Relaxed structures from a DFT study of N at the coherent interface of Cu(111) with two sheets of h-BN

They can include metastable forms and reference structures, such as a clean host or a free molecule. Learned potentials proposed many of the starting structures, and made any amorphous part.

A periodic cell (B24Cu84N25), relaxed in r2SCAN+rVV10 with the first 36 atoms held:
133
Lattice="7.5523 4.3603 0 -7.5523 4.3603 0 -1.2587 0.7267 21.7757" pbc="T T T"
B -1.233 2.163 15.722
B 1.284 2.163 15.722
N -2.492 2.89 15.715
N 0.026 2.89 15.715
N 2.543 2.89 15.715
B -5.009 4.343 15.722
B -2.492 4.343 15.722
B 0.026 4.343 15.722
B 2.543 4.343 15.722
B 5.06 4.344 15.722
N -6.268 5.07 15.715
N -3.751 5.07 15.715
N -1.233 5.07 15.715
N 1.284 5.07 15.715
N 3.802 5.07 15.715
N 6.319 5.07 15.715
B -3.751 6.523 15.722
B -1.233 6.523 15.722
B 1.284 6.523 15.722
B 3.802 6.523 15.722
N -2.491 7.25 15.715
N 0.026 7.25 15.715
N 2.543 7.25 15.715
B 0.026 8.704 15.722
Cu -2.492 2.89 18.837
Cu 0.026 2.89 18.837
Cu 2.543 2.89 18.837
Cu -6.268 5.07 18.837
Cu -3.751 5.07 18.837
Cu -1.233 5.07 18.837
Cu 1.284 5.07 18.837
Cu 3.802 5.07 18.837
Cu 6.319 5.07 18.837
Cu -2.491 7.25 18.837
Cu 0.026 7.25 18.837
Cu 2.543 7.25 18.837
Cu -2.497 2.893 1.149
Cu 2.538 2.894 1.149
Cu -6.274 5.073 1.149
Cu -1.239 5.072 1.149
Cu 1.281 5.072 1.149
Cu 6.316 5.072 1.149
Cu 0.021 2.893 1.15
Cu -3.757 5.074 1.153
Cu 3.799 5.074 1.154
Cu -2.496 7.254 1.151
Cu 0.021 7.251 1.154
Cu 2.538 7.252 1.151
Cu -3.754 2.169 3.212
Cu -1.239 2.165 3.208
Cu 1.281 2.165 3.208
Cu -5.017 4.346 3.211
Cu -2.501 4.348 3.21
Cu 0.021 4.347 3.208
Cu 2.542 4.348 3.21
Cu 5.059 4.345 3.212
Cu -3.757 6.529 3.211
Cu -1.24 6.523 3.212
Cu 1.282 6.524 3.212
Cu 0.021 8.702 3.21
Cu 0.022 1.431 5.258
Cu -3.759 3.621 5.277
Cu -1.245 3.624 5.26
Cu 1.287 3.623 5.258
Cu 3.803 3.622 5.275
Cu -5.01 5.797 5.271
Cu -2.5 5.802 5.277
Cu 0.021 5.8 5.272
Cu 2.543 5.8 5.276
Cu 5.055 5.799 5.272
Cu -1.236 7.975 5.276
Cu 1.28 7.973 5.275
Cu -1.241 0.719 7.329
Cu -2.497 2.889 7.329
Cu 0.019 2.893 7.272
Cu 2.535 2.889 7.326
Cu -6.271 5.078 7.326
Cu -3.751 5.07 7.336
Cu -1.235 5.075 7.329
Cu 1.272 5.072 7.329
Cu 3.788 5.07 7.338
Cu -2.499 7.255 7.324
Cu 0.019 7.262 7.338
Cu 2.535 7.253 7.324
Cu -1.303 2.137 9.392
Cu 1.338 2.132 9.384
Cu -4.999 4.334 9.362
Cu 5.035 4.335 9.363
Cu -2.51 4.354 9.384
Cu 0.013 4.416 9.392
Cu 2.542 4.352 9.385
Cu -3.738 6.519 9.362
Cu 1.278 6.549 9.363
Cu 3.773 6.519 9.363
Cu -1.244 6.55 9.363
Cu 0.018 8.7 9.385
N 0.025 2.89 10.468
B 0.023 2.891 12.054
B -1.244 0.726 12.446
B -2.487 2.878 12.445
B 2.532 2.877 12.448
N -5.005 4.342 12.442
N -2.489 4.342 12.405
N 2.534 4.342 12.406
N 5.05 4.342 12.442
N -7.53 4.352 12.406
B -6.263 5.086 12.448
B -3.745 5.067 12.425
B -1.22 5.072 12.445
B 1.265 5.072 12.446
B 3.79 5.067 12.425
N -3.747 6.521 12.442
N -1.236 6.533 12.441
N 1.281 6.533 12.442
N 3.792 6.521 12.441
B -2.495 7.252 12.438
B 0.022 7.263 12.425
B 2.54 7.252 12.438
N -1.256 2.154 12.466
N 1.301 2.154 12.469
N 0.023 4.368 12.466
Cu -1.233 2.163 20.87
Cu 1.284 2.163 20.872
Cu -5.01 4.345 20.873
Cu -2.492 4.343 20.871
Cu 0.025 4.343 20.871
Cu 2.544 4.344 20.873
Cu 5.062 4.342 20.873
Cu -3.752 6.523 20.873
Cu -1.232 6.523 20.872
Cu 1.286 6.523 20.873
Cu 3.803 6.523 20.872
Cu 0.026 8.703 20.873

A periodic cell (B24Cu84N25), relaxed in r2SCAN+rVV10 with the first 36 atoms held:
133
Lattice="7.5523 4.3603 0 -7.5523 4.3603 0 -1.2587 0.7267 21.7757" pbc="T T T"
B -1.233 2.163 15.722
B 1.284 2.163 15.722
N -2.492 2.89 15.715
N 0.026 2.89 15.715
N 2.543 2.89 15.715
B -5.009 4.343 15.722
B -2.492 4.343 15.722
B 0.026 4.343 15.722
B 2.543 4.343 15.722
B 5.06 4.344 15.722
N -6.268 5.07 15.715
N -3.751 5.07 15.715
N -1.233 5.07 15.715
N 1.284 5.07 15.715
N 3.802 5.07 15.715
N 6.319 5.07 15.715
B -3.751 6.523 15.722
B -1.233 6.523 15.722
B 1.284 6.523 15.722
B 3.802 6.523 15.722
N -2.491 7.25 15.715
N 0.026 7.25 15.715
N 2.543 7.25 15.715
B 0.026 8.704 15.722
Cu -2.492 2.89 18.837
Cu 0.026 2.89 18.837
Cu 2.543 2.89 18.837
Cu -6.268 5.07 18.837
Cu -3.751 5.07 18.837
Cu -1.233 5.07 18.837
Cu 1.284 5.07 18.837
Cu 3.802 5.07 18.837
Cu 6.319 5.07 18.837
Cu -2.491 7.25 18.837
Cu 0.026 7.25 18.837
Cu 2.543 7.25 18.837
Cu -2.501 2.895 1.127
Cu 0.02 2.893 1.124
Cu 2.54 2.894 1.129
Cu -6.274 5.073 1.125
Cu -3.756 5.073 1.131
Cu -1.238 5.074 1.131
Cu 1.278 5.073 1.133
Cu 3.795 5.072 1.131
Cu 6.314 5.073 1.124
Cu -2.498 7.254 1.132
Cu 0.02 7.25 1.129
Cu 2.537 7.254 1.131
Cu -1.241 2.167 3.168
Cu 1.28 2.168 3.169
Cu -5.018 4.348 3.178
Cu -2.498 4.346 3.182
Cu 0.02 4.344 3.178
Cu 2.537 4.349 3.183
Cu 5.057 4.347 3.178
Cu -3.757 6.525 3.183
Cu -1.241 6.525 3.183
Cu 1.279 6.527 3.183
Cu 3.796 6.527 3.182
Cu 0.019 8.705 3.169
Cu -2.494 1.442 5.226
Cu 0.021 1.439 5.206
Cu -3.762 3.623 5.228
Cu -1.24 3.615 5.225
Cu 1.282 3.616 5.225
Cu 3.803 3.623 5.229
Cu -5.016 5.803 5.226
Cu -2.497 5.798 5.241
Cu 0.021 5.792 5.229
Cu 2.539 5.8 5.241
Cu -1.234 7.979 5.225
Cu 1.275 7.979 5.226
Cu -1.235 0.716 7.256
Cu -2.522 2.907 7.264
Cu 0.019 2.888 7.256
Cu 2.554 2.904 7.267
Cu -6.281 5.077 7.259
Cu -3.773 5.087 7.276
Cu -1.244 5.055 7.277
Cu 1.281 5.055 7.275
Cu 3.809 5.087 7.277
Cu 0.019 7.233 7.267
Cu -2.481 7.261 7.275
Cu 2.516 7.261 7.276
Cu -1.356 2.234 9.292
Cu 1.383 2.227 9.303
Cu -5.013 4.345 9.311
Cu 5.05 4.346 9.311
Cu -2.537 4.372 9.31
Cu 0.017 4.351 9.311
Cu 2.57 4.369 9.309
Cu -3.722 6.548 9.309
Cu -1.242 6.487 9.309
Cu 1.277 6.486 9.309
Cu 3.755 6.548 9.31
Cu 0.02 8.586 9.303
N 0.005 1.448 10.177
B -2.486 2.887 12.541
B 2.539 2.887 12.539
N -5.012 4.345 12.505
N -2.491 4.342 12.492
N 0.026 4.339 12.505
N 2.544 4.342 12.491
N 5.065 4.345 12.505
B -3.751 5.07 12.484
B -1.232 5.069 12.485
B 1.284 5.068 12.484
B 3.804 5.069 12.485
N -3.75 6.524 12.491
N -1.232 6.523 12.491
N 1.284 6.523 12.491
N 3.803 6.524 12.492
B -2.49 7.251 12.484
B 0.027 7.255 12.539
B 2.543 7.251 12.484
B -1.227 0.713 12.594
B 0.026 2.883 12.594
B -6.272 5.073 12.593
N -1.237 2.165 12.655
N 1.29 2.165 12.65
N 0.027 8.698 12.65
Cu -1.234 2.164 20.859
Cu 1.284 2.164 20.862
Cu -5.012 4.345 20.86
Cu -2.494 4.344 20.863
Cu 0.027 4.344 20.863
Cu 2.545 4.345 20.86
Cu 5.06 4.342 20.863
Cu -3.751 6.524 20.864
Cu -1.233 6.521 20.86
Cu 1.284 6.523 20.864
Cu 3.8 6.525 20.863
Cu 0.025 8.703 20.862

A periodic cell (B24Cu84N25), relaxed in r2SCAN+rVV10 with the first 36 atoms held:
133
Lattice="7.5523 4.3603 0 -7.5523 4.3603 0 -1.2587 0.7267 21.7757" pbc="T T T"
B -1.233 2.163 15.722
B 1.284 2.163 15.722
N -2.492 2.89 15.715
N 0.026 2.89 15.715
N 2.543 2.89 15.715
B -5.009 4.343 15.722
B -2.492 4.343 15.722
B 0.026 4.343 15.722
B 2.543 4.343 15.722
B 5.06 4.344 15.722
N -6.268 5.07 15.715
N -3.751 5.07 15.715
N -1.233 5.07 15.715
N 1.284 5.07 15.715
N 3.802 5.07 15.715
N 6.319 5.07 15.715
B -3.751 6.523 15.722
B -1.233 6.523 15.722
B 1.284 6.523 15.722
B 3.802 6.523 15.722
N -2.491 7.25 15.715
N 0.026 7.25 15.715
N 2.543 7.25 15.715
B 0.026 8.704 15.722
Cu -2.492 2.89 18.837
Cu 0.026 2.89 18.837
Cu 2.543 2.89 18.837
Cu -6.268 5.07 18.837
Cu -3.751 5.07 18.837
Cu -1.233 5.07 18.837
Cu 1.284 5.07 18.837
Cu 3.802 5.07 18.837
Cu 6.319 5.07 18.837
Cu -2.491 7.25 18.837
Cu 0.026 7.25 18.837
Cu 2.543 7.25 18.837
Cu -2.499 2.894 1.142
Cu 0.02 2.894 1.137
Cu 2.54 2.893 1.142
Cu -6.271 5.071 1.137
Cu -3.755 5.075 1.142
Cu -1.24 5.072 1.142
Cu 1.282 5.071 1.143
Cu 3.796 5.074 1.142
Cu 6.312 5.072 1.137
Cu -2.495 7.251 1.143
Cu 0.021 7.25 1.142
Cu 2.536 7.251 1.142
Cu -1.24 2.166 3.187
Cu 1.279 2.166 3.187
Cu -5.013 4.345 3.194
Cu -2.499 4.346 3.199
Cu 0.02 4.348 3.194
Cu 2.538 4.347 3.2
Cu 5.053 4.345 3.194
Cu -3.756 6.527 3.2
Cu -1.239 6.525 3.2
Cu 1.278 6.525 3.2
Cu 3.795 6.527 3.199
Cu 0.019 8.705 3.187
Cu 0.02 1.439 5.228
Cu 1.277 3.618 5.248
Cu -5.016 5.798 5.249
Cu -1.238 7.981 5.248
Cu 1.279 7.981 5.249
Cu -3.755 3.618 5.256
Cu -1.238 3.617 5.25
Cu 3.797 3.62 5.257
Cu -2.497 5.799 5.252
Cu 0.019 5.798 5.256
Cu 2.537 5.799 5.252
Cu 5.057 5.8 5.25
Cu -2.526 2.909 7.303
Cu 0.02 2.914 7.293
Cu 2.565 2.908 7.298
Cu -6.258 5.064 7.291
Cu -3.768 5.087 7.301
Cu -1.247 5.058 7.299
Cu 1.286 5.056 7.299
Cu 3.804 5.087 7.299
Cu 6.295 5.061 7.293
Cu 0.02 7.221 7.298
Cu -2.48 7.254 7.299
Cu 2.519 7.256 7.301
N 0.015 1.442 8.679
Cu -4.998 4.336 9.362
Cu 5.041 4.337 9.359
Cu -2.545 4.381 9.352
Cu 0.02 4.362 9.359
Cu 2.587 4.379 9.351
Cu -3.698 6.549 9.351
Cu -1.243 6.466 9.351
Cu 1.287 6.464 9.351
Cu 3.741 6.549 9.352
Cu -1.437 2.28 9.477
Cu 1.479 2.273 9.463
Cu 0.027 8.479 9.462
N -1.235 2.165 12.457
N 1.282 2.165 12.459
B -2.497 2.893 12.471
B 0.024 2.893 12.461
B 2.544 2.893 12.472
N -5.011 4.345 12.479
N -2.494 4.345 12.496
N 0.024 4.345 12.479
N 2.542 4.345 12.496
N 5.059 4.345 12.479
B -6.269 5.071 12.461
B -3.752 5.073 12.484
B -1.236 5.072 12.484
B 1.284 5.072 12.484
B 3.799 5.072 12.484
B 6.316 5.071 12.461
N -3.752 6.525 12.497
N -1.235 6.524 12.496
N 1.283 6.524 12.497
N 3.799 6.525 12.496
B 0.024 7.249 12.472
B -2.493 7.251 12.484
B 2.541 7.251 12.484
N 0.024 8.705 12.459
Cu -1.234 2.163 20.869
Cu 1.285 2.164 20.867
Cu -5.012 4.344 20.87
Cu -2.494 4.343 20.867
Cu 0.027 4.343 20.868
Cu 2.545 4.344 20.871
Cu 5.061 4.342 20.868
Cu -3.75 6.523 20.866
Cu -1.233 6.521 20.871
Cu 1.284 6.523 20.866
Cu 3.801 6.525 20.868
Cu 0.025 8.702 20.867

A periodic cell (B24Cu84N25), relaxed in r2SCAN+rVV10 with the first 36 atoms held:
133
Lattice="7.5523 4.3603 0 -7.5523 4.3603 0 -1.2587 0.7267 21.7757" pbc="T T T"
B -1.233 2.163 15.722
B 1.284 2.163 15.722
N -2.492 2.89 15.715
N 0.026 2.89 15.715
N 2.543 2.89 15.715
B -5.009 4.343 15.722
B -2.492 4.343 15.722
B 0.026 4.343 15.722
B 2.543 4.343 15.722
B 5.06 4.344 15.722
N -6.268 5.07 15.715
N -3.751 5.07 15.715
N -1.233 5.07 15.715
N 1.284 5.07 15.715
N 3.802 5.07 15.715
N 6.319 5.07 15.715
B -3.751 6.523 15.722
B -1.233 6.523 15.722
B 1.284 6.523 15.722
B 3.802 6.523 15.722
N -2.491 7.25 15.715
N 0.026 7.25 15.715
N 2.543 7.25 15.715
B 0.026 8.704 15.722
Cu -2.492 2.89 18.837
Cu 0.026 2.89 18.837
Cu 2.543 2.89 18.837
Cu -6.268 5.07 18.837
Cu -3.751 5.07 18.837
Cu -1.233 5.07 18.837
Cu 1.284 5.07 18.837
Cu 3.802 5.07 18.837
Cu 6.319 5.07 18.837
Cu -2.491 7.25 18.837
Cu 0.026 7.25 18.837
Cu 2.543 7.25 18.837
Cu -2.498 2.897 1.142
Cu 0.016 2.894 1.143
Cu 2.538 2.893 1.143
Cu -6.276 5.076 1.138
Cu -3.756 5.075 1.142
Cu -1.238 5.072 1.143
Cu 1.278 5.072 1.142
Cu 3.792 5.072 1.143
Cu 6.309 5.076 1.143
Cu -2.5 7.256 1.143
Cu 0.017 7.254 1.138
Cu 2.538 7.253 1.138
Cu -1.244 2.169 3.2
Cu 1.275 2.17 3.195
Cu -5.018 4.349 3.188
Cu -2.501 4.349 3.201
Cu 0.016 4.347 3.201
Cu 2.533 4.348 3.201
Cu 5.05 4.35 3.2
Cu -3.759 6.53 3.201
Cu -1.244 6.528 3.195
Cu 1.275 6.528 3.188
Cu 3.794 6.528 3.195
Cu 0.015 8.709 3.187
Cu -5.021 5.801 5.25
Cu 0.016 5.804 5.25
Cu 1.274 7.983 5.229
Cu 0.016 1.44 5.252
Cu -3.762 3.621 5.251
Cu -1.243 3.623 5.254
Cu 1.273 3.621 5.258
Cu 3.791 3.622 5.254
Cu -2.501 5.804 5.258
Cu 2.533 5.804 5.251
Cu 5.051 5.802 5.258
Cu -1.241 7.983 5.252
Cu -2.515 2.91 7.303
Cu 0.006 2.881 7.302
Cu 2.54 2.879 7.301
Cu 1.273 5.044 7.3
Cu -6.279 5.097 7.294
Cu -3.734 5.092 7.3
Cu -1.226 5.078 7.301
Cu 3.772 5.079 7.303
Cu 6.279 5.093 7.304
Cu -0.004 7.245 7.294
Cu 2.547 7.248 7.293
Cu -2.494 7.271 7.302
N 1.269 7.986 8.682
Cu -1.292 2.205 9.354
Cu 1.274 2.185 9.361
Cu 0.01 4.289 9.354
Cu 2.541 4.287 9.354
Cu -2.445 4.373 9.354
Cu 4.994 4.373 9.354
Cu -1.258 6.521 9.361
Cu 3.808 6.52 9.364
Cu -3.712 6.563 9.354
Cu -4.819 4.457 9.463
Cu 1.28 6.302 9.463
Cu -0.184 8.824 9.476
N -1.24 2.167 12.497
N 1.278 2.166 12.479
B -2.497 2.894 12.485
B 0.018 2.894 12.484
B 2.538 2.893 12.485
N -5.015 4.347 12.461
N -2.497 4.347 12.497
N 0.019 4.346 12.496
N 2.537 4.346 12.498
N 5.054 4.347 12.497
B -6.274 5.075 12.463
B -3.754 5.075 12.473
B -1.239 5.072 12.485
B 1.278 5.07 12.473
B 3.795 5.072 12.485
B 6.31 5.075 12.471
N -3.756 6.527 12.496
N -1.239 6.527 12.479
N 1.278 6.527 12.461
N 3.796 6.527 12.48
B -2.499 7.255 12.484
B 0.018 7.253 12.463
B 2.538 7.253 12.463
N 0.02 8.707 12.46
Cu -1.236 2.164 20.868
Cu 1.285 2.164 20.868
Cu -5.01 4.345 20.867
Cu -2.493 4.344 20.866
Cu 0.024 4.341 20.871
Cu 2.542 4.344 20.866
Cu 5.058 4.346 20.868
Cu -3.75 6.526 20.871
Cu -1.233 6.523 20.868
Cu 1.282 6.523 20.867
Cu 3.798 6.526 20.871
Cu 0.024 8.705 20.87

A periodic cell (B24Cu84N25), relaxed in r2SCAN+rVV10 with the first 36 atoms held:
133
Lattice="7.5523 4.3603 0 -7.5523 4.3603 0 -1.2587 0.7267 21.7757" pbc="T T T"
B -1.233 2.163 15.722
B 1.284 2.163 15.722
N -2.492 2.89 15.715
N 0.026 2.89 15.715
N 2.543 2.89 15.715
B -5.009 4.343 15.722
B -2.492 4.343 15.722
B 0.026 4.343 15.722
B 2.543 4.343 15.722
B 5.06 4.344 15.722
N -6.268 5.07 15.715
N -3.751 5.07 15.715
N -1.233 5.07 15.715
N 1.284 5.07 15.715
N 3.802 5.07 15.715
N 6.319 5.07 15.715
B -3.751 6.523 15.722
B -1.233 6.523 15.722
B 1.284 6.523 15.722
B 3.802 6.523 15.722
N -2.491 7.25 15.715
N 0.026 7.25 15.715
N 2.543 7.25 15.715
B 0.026 8.704 15.722
Cu -2.492 2.89 18.837
Cu 0.026 2.89 18.837
Cu 2.543 2.89 18.837
Cu -6.268 5.07 18.837
Cu -3.751 5.07 18.837
Cu -1.233 5.07 18.837
Cu 1.284 5.07 18.837
Cu 3.802 5.07 18.837
Cu 6.319 5.07 18.837
Cu -2.491 7.25 18.837
Cu 0.026 7.25 18.837
Cu 2.543 7.25 18.837
Cu -2.496 2.891 1.139
Cu 0.021 2.892 1.144
Cu 2.538 2.89 1.139
Cu -6.271 5.074 1.139
Cu -3.752 5.071 1.138
Cu -1.236 5.072 1.139
Cu 1.279 5.071 1.14
Cu 3.795 5.07 1.139
Cu 6.315 5.074 1.14
Cu -2.496 7.253 1.136
Cu 0.022 7.256 1.139
Cu 2.538 7.252 1.136
Cu -1.237 2.167 3.202
Cu 1.277 2.167 3.201
Cu -5.012 4.348 3.185
Cu -2.489 4.341 3.195
Cu 0.02 4.344 3.202
Cu 2.528 4.34 3.195
Cu 5.052 4.346 3.186
Cu -7.532 4.357 3.195
Cu -3.756 6.523 3.185
Cu -1.237 6.528 3.186
Cu 1.277 6.529 3.186
Cu 3.796 6.524 3.186
Cu -6.273 3.624 5.232
Cu -3.749 3.616 5.233
Cu 3.792 3.616 5.232
Cu -5.01 5.797 5.238
Cu -2.491 5.795 5.233
Cu 0.02 5.802 5.239
Cu 2.532 5.794 5.233
Cu 5.053 5.798 5.239
Cu -1.237 7.987 5.233
Cu 0.021 1.456 5.282
Cu -1.223 3.61 5.285
Cu 1.265 3.61 5.282
Cu -2.515 2.883 7.288
Cu 2.555 2.88 7.287
Cu -6.254 5.064 7.287
Cu -3.74 5.063 7.275
Cu -1.24 5.093 7.288
Cu 1.274 5.09 7.288
Cu 3.776 5.062 7.274
Cu 6.296 5.068 7.288
Cu -2.496 7.257 7.257
Cu 0.02 7.276 7.274
Cu 2.535 7.25 7.257
Cu 0.022 2.891 7.467
Cu -4.911 4.28 9.313
Cu -2.468 4.329 9.329
Cu 2.498 4.324 9.328
Cu 4.954 4.293 9.312
Cu -7.533 4.391 9.328
Cu -3.647 6.469 9.313
Cu 3.692 6.464 9.312
Cu -1.237 6.648 9.312
Cu 1.274 6.64 9.312
Cu -1.52 2.019 9.419
Cu 1.576 1.994 9.424
Cu 0.007 4.663 9.419
N 0.038 2.882 9.604
N -1.236 2.164 12.525
N 1.283 2.164 12.528
B -2.493 2.89 12.495
B 0.023 2.891 12.51
B 2.539 2.889 12.497
N -5.011 4.344 12.493
N -2.493 4.344 12.483
N 0.023 4.346 12.525
N 2.539 4.344 12.483
N 5.057 4.345 12.491
B -6.269 5.073 12.497
B -3.753 5.071 12.481
B -1.234 5.072 12.495
B 1.28 5.071 12.495
B 3.799 5.071 12.48
B 6.316 5.073 12.495
N -3.753 6.524 12.493
N -1.236 6.526 12.492
N 1.282 6.525 12.491
N 3.799 6.524 12.492
B -2.494 7.252 12.482
B 0.023 7.252 12.48
B 2.54 7.252 12.482
N 0.023 8.706 12.483
Cu -1.233 2.164 20.869
Cu 1.285 2.163 20.867
Cu -5.009 4.343 20.867
Cu -2.491 4.343 20.869
Cu 0.025 4.343 20.869
Cu 2.543 4.343 20.865
Cu 5.061 4.343 20.866
Cu -3.75 6.523 20.867
Cu -1.233 6.523 20.868
Cu 1.285 6.523 20.866
Cu 3.802 6.523 20.868
Cu 0.026 8.704 20.866

A periodic cell (B24Cu84N25), relaxed in r2SCAN+rVV10 with the first 36 atoms held:
133
Lattice="7.5523 4.3603 0 -7.5523 4.3603 0 -1.2587 0.7267 21.7757" pbc="T T T"
B -1.233 2.163 15.722
B 1.284 2.163 15.722
N -2.492 2.89 15.715
N 0.026 2.89 15.715
N 2.543 2.89 15.715
B -5.009 4.343 15.722
B -2.492 4.343 15.722
B 0.026 4.343 15.722
B 2.543 4.343 15.722
B 5.06 4.344 15.722
N -6.268 5.07 15.715
N -3.751 5.07 15.715
N -1.233 5.07 15.715
N 1.284 5.07 15.715
N 3.802 5.07 15.715
N 6.319 5.07 15.715
B -3.751 6.523 15.722
B -1.233 6.523 15.722
B 1.284 6.523 15.722
B 3.802 6.523 15.722
N -2.491 7.25 15.715
N 0.026 7.25 15.715
N 2.543 7.25 15.715
B 0.026 8.704 15.722
Cu -2.492 2.89 18.837
Cu 0.026 2.89 18.837
Cu 2.543 2.89 18.837
Cu -6.268 5.07 18.837
Cu -3.751 5.07 18.837
Cu -1.233 5.07 18.837
Cu 1.284 5.07 18.837
Cu 3.802 5.07 18.837
Cu 6.319 5.07 18.837
Cu -2.491 7.25 18.837
Cu 0.026 7.25 18.837
Cu 2.543 7.25 18.837
Cu -2.503 2.893 1.131
Cu 0.017 2.888 1.127
Cu 2.538 2.892 1.141
Cu -6.278 5.071 1.127
Cu -3.757 5.075 1.137
Cu -1.238 5.072 1.136
Cu 1.279 5.069 1.137
Cu 3.793 5.071 1.139
Cu 6.307 5.068 1.132
Cu 0.018 7.248 1.132
Cu -2.5 7.252 1.14
Cu 2.536 7.252 1.135
Cu -1.25 2.16 3.175
Cu 1.271 2.161 3.177
Cu -2.502 4.347 3.184
Cu 0.019 4.336 3.177
Cu 2.537 4.344 3.2
Cu 5.045 4.34 3.199
Cu -5.024 4.35 3.177
Cu -3.76 6.527 3.2
Cu -1.244 6.523 3.19
Cu 1.278 6.522 3.185
Cu 3.792 6.524 3.19
Cu 0.009 8.7 3.175
Cu 0.011 1.431 5.217
Cu -3.775 3.629 5.22
Cu -1.246 3.61 5.219
Cu 1.281 3.603 5.236
Cu -5.024 5.807 5.237
Cu 0.021 5.774 5.22
Cu 5.046 5.791 5.249
Cu -1.249 7.973 5.247
Cu 1.271 7.974 5.218
Cu 3.787 3.613 5.287
Cu -2.499 5.803 5.254
Cu 2.542 5.792 5.255
Cu -2.552 2.931 7.235
Cu 0.025 7.191 7.235
Cu -1.223 0.722 7.279
Cu 0.004 2.891 7.256
Cu 1.296 5.033 7.265
Cu -6.283 5.062 7.257
Cu -3.783 5.11 7.266
Cu -1.248 5.056 7.276
Cu 3.817 5.064 7.345
Cu -2.496 7.277 7.343
Cu 2.516 7.257 7.277
Cu 2.49 2.867 7.352
Cu -3.788 2.191 9.323
Cu -1.406 2.478 9.275
Cu -4.967 4.364 9.302
Cu 0.056 4.383 9.299
Cu -2.563 4.482 9.298
Cu 1.362 6.406 9.297
Cu -1.236 6.491 9.321
Cu 0.205 8.409 9.276
Cu 1.093 2.061 9.426
Cu 2.58 4.301 9.354
Cu -3.775 6.59 9.354
Cu 5.225 4.45 9.463
N -0.622 1.071 10.025
B -1.19 0.739 12.54
N -3.714 2.187 12.486
N 1.318 2.186 12.519
B -4.973 2.914 12.481
B -2.452 2.913 12.529
B 0.056 2.912 12.543
B 2.575 2.913 12.472
N -4.974 4.367 12.494
N -2.457 4.368 12.491
N 0.06 4.367 12.494
N 2.578 4.367 12.466
N 5.098 4.369 12.496
B -6.237 5.091 12.542
B -3.715 5.094 12.471
B -1.198 5.095 12.482
B 1.319 5.094 12.471
B 3.84 5.094 12.475
N -3.716 6.548 12.466
N -1.197 6.549 12.486
N 1.32 6.547 12.491
B -2.456 7.277 12.475
B 0.063 7.279 12.528
N -1.199 2.193 12.616
N -7.487 4.363 12.615
Cu -1.237 2.161 20.862
Cu 1.283 2.164 20.865
Cu -5.013 4.344 20.864
Cu -2.495 4.343 20.864
Cu 0.026 4.342 20.866
Cu 2.543 4.343 20.866
Cu 5.059 4.341 20.865
Cu -3.751 6.523 20.866
Cu -1.233 6.52 20.863
Cu 1.283 6.523 20.866
Cu 3.799 6.524 20.865
Cu 0.023 8.702 20.864
